Relaxed structures: P2/c ScNbO4(110) on P21/c Mg3P2O8(011)

3 cells of ScNbO4(110) on 2 of Mg3P2O8(011), with [001] along [100]; the film is strained by +1.1% and −2.2% in the plane and +1.0% along its normal. The learned potential PET-MAD placed the film on the substrate, for up to three pairs of terminations. DFT then relaxed up to 6 Å on each side of the interface, with the rest of the substrate held and the rest of the film rigid, and the same atoms of each slab alone.

The interface (48 Mg, 30 Nb, 248 O, 32 P and 30 Sc atoms), relaxed in r2SCAN+rVV10:
388
Lattice="5.07 0 0 -1.0412 22.1554 0 0 0 56" pbc="T T F"
O 1.07 3.239 6.978
O 0.55 14.317 6.978
Mg 4.545 2.599 7.907
O 1.568 5.566 7.933
Mg 4.024 13.677 7.907
O 1.047 16.643 7.933
P 1.59 4.057 8.163
P 1.07 15.135 8.163
O 3.035 3.645 8.554
O 2.515 14.723 8.554
O 4.354 0.876 8.716
O 3.833 11.954 8.716
Mg 0.912 6.877 9.084
Mg 0.391 17.954 9.084
O 0.615 3.669 9.326
O 0.095 14.746 9.326
O 4.203 6.221 9.77
O 2.358 8.016 9.803
O -0.215 8.538 9.772
O 3.682 17.299 9.77
O 1.837 19.093 9.803
O -0.736 19.616 9.772
P 4.372 0.793 10.228
P 3.851 11.871 10.228
Mg 4.024 4.168 10.331
P 3.751 7.594 10.295
Mg 3.503 15.246 10.331
P 3.231 18.672 10.295
Mg 1.254 9.693 10.497
Mg 0.734 20.771 10.497
O 0.721 0.405 10.718
O 0.2 11.483 10.718
O 2.827 10.844 10.778
O 2.306 21.922 10.778
O 3.885 2.12 10.901
O 3.365 13.198 10.901
O 2.429 4.826 11.454
O 1.909 15.904 11.454
Mg 2.187 1.356 11.666
Mg 1.667 12.434 11.666
O 3.72 7.566 11.838
O 3.199 18.643 11.838
O -0.015 4.789 12.13
O -0.536 15.867 12.13
O 1.087 9.29 12.439
O 0.566 20.367 12.439
P 1.406 4.385 12.515
P 0.885 15.463 12.515
O 1.443 2.858 12.704
O 0.922 13.936 12.704
Mg 3.578 5.827 12.884
Mg 3.058 16.905 12.884
Mg 4.47 8.615 13.306
Mg 3.949 19.693 13.306
O 2.077 0.481 13.502
O 1.556 11.559 13.502
P 1.579 10.037 13.702
P 1.059 21.115 13.702
O 1.91 5.089 13.803
O 1.39 16.167 13.803
O 2.994 9.629 14.099
O 2.473 20.706 14.099
O 4.352 6.915 14.329
O 3.831 17.992 14.329
Mg 1.313 1.979 14.493
Mg 0.793 13.057 14.493
O 0.553 9.618 14.763
O 0.033 20.695 14.763
O 4.706 1.15 15.281
O 4.185 12.227 15.281
O 2.789 2.85 15.441
O 0.159 3.511 15.377
O 2.268 13.928 15.441
O -0.361 14.589 15.377
P 4.203 2.487 15.88
Mg 1.754 4.662 15.871
P 4.375 6.837 15.862
Mg 4.029 10.2 15.871
P 3.683 13.564 15.88
Mg 1.234 15.739 15.871
P 3.854 17.914 15.862
Mg 3.508 21.278 15.871
O 0.719 6.473 16.3
O 0.199 17.551 16.3
O 3.349 5.812 16.364
O 2.828 16.89 16.364
O 3.872 8.174 16.461
O 3.352 19.251 16.461
O 2.434 10.783 16.978
O 1.914 21.861 16.978
Mg 2.195 7.344 17.248
Mg 1.674 18.422 17.248
O 4.227 2.408 17.412
O 3.706 13.486 17.412
O -0.007 10.772 17.642
O -0.527 21.85 17.642
O 1.598 4.234 17.938
O 1.077 15.312 17.938
P 1.408 10.364 18.04
P 0.887 21.442 18.04
O 1.431 8.842 18.239
O 0.911 19.92 18.239
Mg 4.109 0.708 18.436
Mg 3.588 11.786 18.436
Mg -0.08 3.515 18.827
Mg -0.6 14.593 18.827
O 2.077 6.459 19.024
O 1.556 17.536 19.024
P 2.1 4.937 19.223
P 1.58 16.015 19.223
O 1.911 11.067 19.325
O 1.39 22.144 19.325
O 3.515 4.529 19.62
O 2.994 15.606 19.62
O 4.872 1.815 19.85
O 4.352 12.892 19.85
Mg 1.313 7.957 20.015
Mg 0.793 19.035 20.015
O 1.074 4.517 20.284
O 0.553 15.595 20.284
O 4.706 7.127 20.802
O 4.185 18.205 20.802
O 0.159 9.489 20.899
O -0.361 20.566 20.899
O 2.789 8.828 20.962
O 2.268 19.905 20.962
P 4.895 1.736 21.383
Mg 4.549 5.1 21.392
P 4.203 8.464 21.401
Mg 1.754 10.639 21.392
P 4.375 12.814 21.383
Mg 4.029 16.178 21.392
P 3.683 19.542 21.401
Mg 1.234 21.717 21.392
O 1.24 1.373 21.822
O 0.719 12.451 21.822
O 3.869 0.712 21.886
O 3.349 11.79 21.886
O 4.393 3.073 21.982
O 3.872 14.151 21.982
O 2.955 5.683 22.5
O 2.434 16.761 22.5
Mg 2.715 2.244 22.77
Mg 2.195 13.321 22.77
O 4.227 8.386 22.934
O 3.706 19.464 22.934
O 0.514 5.672 23.164
O -0.007 16.75 23.164
O 1.598 10.211 23.459
O 1.077 21.289 23.459
P 1.929 5.264 23.561
P 1.408 16.341 23.561
O 1.952 3.742 23.76
O 1.431 14.819 23.76
Mg 4.109 6.686 23.957
Mg 3.588 17.764 23.957
Mg -0.14 9.487 24.399
Mg -0.597 20.55 24.382
O 2.598 1.366 24.555
O 2.044 12.44 24.566
P 1.577 21.991 24.75
O 2.427 6.021 24.816
P 2.03 10.913 24.768
O 1.91 17.081 24.829
O 2.991 21.571 25.136
O 3.432 10.476 25.194
O -0.691 18.824 25.446
O -0.315 7.748 25.49
Mg 1.867 2.867 25.577
Mg 1.345 13.936 25.625
O 0.952 10.495 25.784
O 0.52 21.574 25.791
O 0.606 4.543 26.23
O 0.172 2.175 26.402
O -0.364 13.179 26.402
O 0.175 15.527 26.468
O 3.263 3.813 26.628
O 2.797 14.873 26.639
Mg 2.16 5.654 26.722
Mg 1.764 16.677 26.772
Mg 0.026 0.113 26.932
Mg 4.361 11.178 26.933
P 4.752 3.542 26.959
P -0.361 7.683 27.032
P -0.697 18.77 26.99
P 4.239 14.504 27.072
O 3.656 6.664 27.536
O 1.05 7.279 27.526
O 3.307 17.765 27.482
O 0.71 18.371 27.487
O 3.309 0.585 27.576
O 4.217 9.011 27.627
O 3.905 20.117 27.584
O 2.6 11.704 27.731
Mg 2.23 19.263 28.443
O -0.086 3.686 28.458
Mg 2.51 8.208 28.489
O 0.22 11.504 28.637
O 4.335 14.464 28.581
O 1.039 0.702 28.719
P 2.499 0.313 28.796
P 1.698 11.387 28.88
O 1.617 20.986 29.275
O 2.057 9.939 29.44
O 3.198 1.219 29.933
Mg 4.549 2.696 29.971
Mg 0.352 13.85 30.005
O 1.91 12.448 30.052
O 1.534 15.413 30.426
O 2.276 18.546 30.362
O 2.443 7.489 30.461
O 3.006 3.588 30.931
Sc 2.724 5.54 31.342
O 3.943 10.527 31.35
Nb 1.801 16.947 31.319
Sc 1.685 20.375 31.276
Nb 2.632 9.2 31.392
Nb 2.238 1.768 31.613
O 0.68 22.117 31.609
O 0.565 2.6 31.677
Sc 2.773 12.17 31.822
O 4.225 13.671 31.757
O 0.136 17.526 31.77
O 4.472 6.272 31.873
O 3.361 21.173 31.865
O 1.372 10.355 32.052
O 2.77 16.664 32.949
O 3.342 1.794 33.101
O 1.706 5.504 33.07
O 3.385 8.74 33.077
O 1.352 12.868 33.124
O 0.757 19.976 33.076
Sc -0.148 10.096 33.445
Nb -0.725 21.218 33.395
Nb 0.009 6.468 33.603
Nb -0.3 13.855 33.564
Sc -0.566 17.65 33.633
Sc 0.007 2.747 33.72
O 0.828 8.169 33.7
O 0.36 15.573 33.738
O 3.775 11.884 33.753
O 0.912 0.839 33.877
O 4.168 4.535 33.907
O 3.411 19.348 33.862
O 3.147 14.204 34.63
O 2.717 21.576 34.586
O 1.753 3.224 34.76
O 3.548 6.79 34.79
O 1.522 10.57 34.751
O 1.145 17.964 34.819
Sc 2.039 15.999 34.908
Sc 2.645 1.071 34.98
Nb 2.57 4.889 34.995
Sc 2.438 8.518 34.986
Nb 2.199 12.28 35.005
Nb 1.842 19.716 35.008
O 0.991 5.973 35.463
O 4.115 9.638 35.539
O 0.587 13.299 35.454
O 0.265 20.776 35.457
O 4.311 2.226 35.615
O 3.724 16.998 35.557
O 3.352 4.867 36.692
O 3.005 12.253 36.692
O 2.658 19.638 36.692
O 1.757 1.174 36.778
O 1.41 8.559 36.778
O 1.063 15.944 36.778
Nb 0.143 2.171 37.256
Sc -0.011 5.918 37.299
Nb -0.204 9.557 37.256
Sc -0.358 13.303 37.299
Nb -0.551 16.942 37.256
Sc -0.705 20.688 37.299
O 0.844 3.902 37.507
O 0.497 11.288 37.507
O 0.15 18.673 37.507
O 4.328 0.286 37.571
O 3.981 7.671 37.571
O 3.634 15.056 37.571
O 3.606 2.549 38.384
O 1.675 6.318 38.449
O 3.259 9.934 38.384
O 1.328 13.703 38.449
O 2.912 17.32 38.384
O 0.981 21.088 38.449
Nb 2.723 0.664 38.7
Sc 2.53 4.304 38.657
Nb 2.376 8.049 38.7
Sc 2.182 11.689 38.657
Nb 2.028 15.434 38.7
Sc 1.835 19.074 38.657
O 1.108 1.661 39.178
O 0.761 9.046 39.178
O 0.413 16.431 39.178
O 4.237 5.354 39.264
O 3.89 12.739 39.264
O 3.543 20.124 39.264
O 3.498 0.576 40.4
O 3.151 7.961 40.4
O 2.804 15.347 40.4
O 1.556 4.268 40.486
O 1.209 11.653 40.486
O 0.862 19.038 40.486
Sc 0.135 1.627 41.008
Nb -0.058 5.265 40.965
Sc -0.212 9.012 41.008
Nb -0.405 12.65 40.965
Sc -0.559 16.397 41.008
Nb -0.752 20.036 40.965
O 0.643 6.996 41.216
O 0.296 14.381 41.216
O -0.052 21.767 41.216
O 4.127 3.38 41.279
O 3.78 10.765 41.279
O 3.433 18.15 41.279
O 3.405 5.643 42.093
O 3.058 13.028 42.093
O 2.711 20.413 42.093
O 1.821 2.027 42.158
O 1.474 9.412 42.158
O 1.127 16.797 42.158
Sc 2.676 0.013 42.365
Nb 2.522 3.758 42.409
Sc 2.329 7.398 42.365
Nb 2.174 11.143 42.409
Sc 1.981 14.783 42.365
Nb 1.827 18.528 42.409
O 0.906 4.755 42.886
O 0.559 12.14 42.886
O 0.212 19.525 42.886
O 4.383 1.062 42.973
O 4.036 8.448 42.973
O 3.688 15.833 42.973
O 3.349 3.697 44.084
O 3.003 11.082 44.084
O 2.655 18.467 44.084
O 1.359 7.373 44.2
O 1.012 14.758 44.2
O 0.665 22.143 44.2
Nb 0.095 0.982 44.663
Sc -0.018 4.738 44.724
Nb -0.252 8.367 44.663
Sc -0.365 12.123 44.724
Nb -0.599 15.752 44.663
Sc -0.712 19.508 44.724
O 0.855 2.678 44.922
O 0.508 10.063 44.922
O 0.161 17.448 44.922
O 3.962 6.471 45.015
O 3.615 13.856 45.015
O 3.268 21.241 45.015
O 3.552 1.369 45.77
O 1.678 5.147 45.827
O 3.205 8.755 45.77
O 1.331 12.533 45.827
O 2.858 16.14 45.77
O 0.984 19.918 45.827
Sc 2.572 3.172 46.022
Sc 2.224 10.558 46.022
Sc 1.877 17.943 46.022
Nb 2.333 6.888 46.117
Nb 1.986 14.273 46.117
Nb 1.639 21.659 46.117
O 4.351 4.026 46.644
O 4.004 11.411 46.644
O 3.657 18.796 46.644
O 1.009 0.399 46.674
O 0.662 7.784 46.674
O 0.315 15.169 46.674
O 3.01 6.857 47.823
O 2.663 14.242 47.823
O 2.316 21.627 47.823
O 1.896 3.382 47.905
O 1.549 10.767 47.905
O 1.202 18.152 47.905
Nb 0.163 3.761 48.289
Nb -0.184 11.146 48.289
Nb -0.531 18.532 48.289
Sc 0.047 0.079 48.413
Sc -0.3 7.464 48.413
Sc -0.647 14.85 48.413
O 4.789 2.053 48.988
O 0.107 5.493 49.036
O 4.442 9.438 48.988
O -0.241 12.878 49.036
O 4.095 16.823 48.988
O -0.588 20.263 49.036

The strained slab of P2/c ScNbO4(110) alone (30 Nb, 120 O and 30 Sc atoms), relaxed in r2SCAN+rVV10:
180
Lattice="5.07 0 0 -1.0412 22.1554 0 0 0 32" pbc="T T F"
O 2.563 0.403 6.785
O 2.95 3.843 6.835
O 2.216 7.788 6.785
O 2.603 11.229 6.835
O 1.869 15.173 6.785
O 2.256 18.614 6.835
Sc 2.608 5.818 7.403
Sc 2.261 13.203 7.403
Sc 1.914 20.588 7.402
Nb 2.51 2.136 7.531
Nb 2.163 9.522 7.531
Nb 1.816 16.907 7.531
O 0.784 2.517 7.937
O 0.437 9.902 7.937
O 0.09 17.288 7.937
O 4.369 6.4 8.019
O 4.022 13.786 8.019
O 3.675 21.171 8.019
O 3.38 1.874 9.179
O 1.669 5.504 9.166
O 3.033 9.259 9.179
O 1.322 12.889 9.166
O 2.686 16.644 9.179
O 0.975 20.275 9.166
Nb -0.019 6.39 9.728
Nb -0.366 13.776 9.728
Nb -0.714 21.161 9.728
Sc 0.089 2.717 9.813
Sc -0.258 10.102 9.813
Sc -0.605 17.487 9.813
O 0.987 0.748 10.007
O 0.64 8.133 10.007
O 0.293 15.519 10.008
O 4.188 4.52 10.075
O 3.841 11.906 10.075
O 3.494 19.291 10.075
O 3.429 6.814 10.825
O 3.082 14.199 10.825
O 2.735 21.584 10.825
O 1.801 3.216 10.916
O 1.454 10.601 10.916
O 1.107 17.986 10.916
Sc 2.679 1.153 11.108
Sc 2.332 8.538 11.109
Sc 1.985 15.923 11.108
Nb 2.571 4.907 11.16
Nb 2.224 12.293 11.16
Nb 1.877 19.678 11.16
O 0.954 5.906 11.632
O 0.607 13.291 11.632
O 0.26 20.676 11.632
O 4.377 2.193 11.747
O 4.03 9.579 11.747
O 3.683 16.964 11.747
O 1.753 1.138 12.945
O 3.348 4.832 12.859
O 1.406 8.523 12.945
O 3.001 12.217 12.859
O 1.059 15.908 12.945
O 2.654 19.602 12.859
Nb 0.139 2.136 13.424
Nb -0.208 9.521 13.424
Nb -0.555 16.906 13.424
Sc -0.015 5.882 13.466
Sc -0.362 13.267 13.466
Sc -0.709 20.652 13.466
O 4.324 0.25 13.738
O 0.84 3.867 13.675
O 3.977 7.635 13.738
O 0.493 11.252 13.675
O 3.63 15.021 13.738
O 0.146 18.637 13.675
O 3.602 2.513 14.552
O 1.671 6.282 14.617
O 3.255 9.899 14.552
O 1.324 13.667 14.617
O 2.908 17.284 14.552
O 0.977 21.053 14.617
Sc 2.526 4.268 14.824
Sc 2.179 11.653 14.824
Sc 1.831 19.038 14.824
Nb 2.719 0.628 14.868
Nb 2.372 8.013 14.868
Nb 2.024 15.399 14.868
O 1.104 1.625 15.345
O 0.757 9.01 15.345
O 0.41 16.395 15.345
O 4.233 5.318 15.432
O 3.886 12.703 15.432
O 3.539 20.088 15.432
O 3.494 0.541 16.567
O 3.147 7.926 16.567
O 2.8 15.311 16.567
O 1.552 4.232 16.654
O 1.205 11.617 16.654
O 0.858 19.002 16.654
Nb -0.062 5.23 17.132
Nb -0.41 12.615 17.132
Nb -0.756 20 17.132
Sc 0.131 1.591 17.175
Sc -0.216 8.976 17.175
Sc -0.563 16.361 17.175
O 4.123 3.344 17.446
O 0.639 6.96 17.383
O 3.776 10.729 17.446
O 0.292 14.346 17.383
O 3.429 18.115 17.446
O -0.056 21.731 17.383
O 1.817 1.991 18.325
O 3.401 5.607 18.26
O 1.47 9.376 18.325
O 3.054 12.993 18.26
O 1.123 16.761 18.325
O 2.707 20.378 18.26
Sc 2.325 7.362 18.533
Sc 1.977 14.747 18.533
Sc 1.63 22.132 18.533
Nb 2.518 3.722 18.576
Nb 2.17 11.107 18.576
Nb 1.823 18.493 18.576
O 4.379 1.027 19.14
O 0.902 4.719 19.054
O 4.032 8.412 19.14
O 0.555 12.104 19.054
O 3.684 15.797 19.14
O 0.208 19.489 19.054
O 3.345 3.661 20.251
O 2.998 11.046 20.251
O 2.651 18.431 20.251
O 1.355 7.337 20.368
O 1.008 14.722 20.368
O 0.661 22.107 20.368
Nb 0.091 0.946 20.831
Nb -0.256 8.331 20.831
Nb -0.603 15.717 20.831
Sc -0.022 4.702 20.892
Sc -0.369 12.087 20.892
Sc -0.716 19.472 20.892
O 0.851 2.642 21.089
O 0.504 10.027 21.089
O 0.157 17.412 21.089
O 3.958 6.435 21.182
O 3.611 13.82 21.182
O 3.264 21.205 21.182
O 3.548 1.333 21.937
O 3.201 8.719 21.937
O 2.854 16.104 21.937
O 1.674 5.112 21.994
O 1.327 12.497 21.994
O 0.98 19.882 21.994
Sc 2.568 3.137 22.189
Sc 2.22 10.522 22.189
Sc 1.873 17.907 22.189
Nb 2.329 6.853 22.284
Nb 1.982 14.238 22.284
Nb 1.635 21.623 22.284
O 1.005 0.363 22.841
O 4.347 3.99 22.812
O 0.658 7.748 22.841
O 4 11.376 22.812
O 0.311 15.133 22.841
O 3.653 18.761 22.812
O 3.006 6.821 23.991
O 2.659 14.206 23.991
O 2.312 21.591 23.991
O 1.892 3.346 24.072
O 1.545 10.731 24.072
O 1.198 18.116 24.072
Nb 0.159 3.725 24.457
Nb -0.188 11.111 24.457
Nb -0.535 18.496 24.457
Sc 0.043 0.043 24.58
Sc -0.304 7.429 24.58
Sc -0.651 14.814 24.58
O 4.785 2.017 25.156
O 0.103 5.457 25.204
O 4.438 9.402 25.156
O -0.245 12.842 25.204
O 4.091 16.787 25.156
O -0.592 20.228 25.204
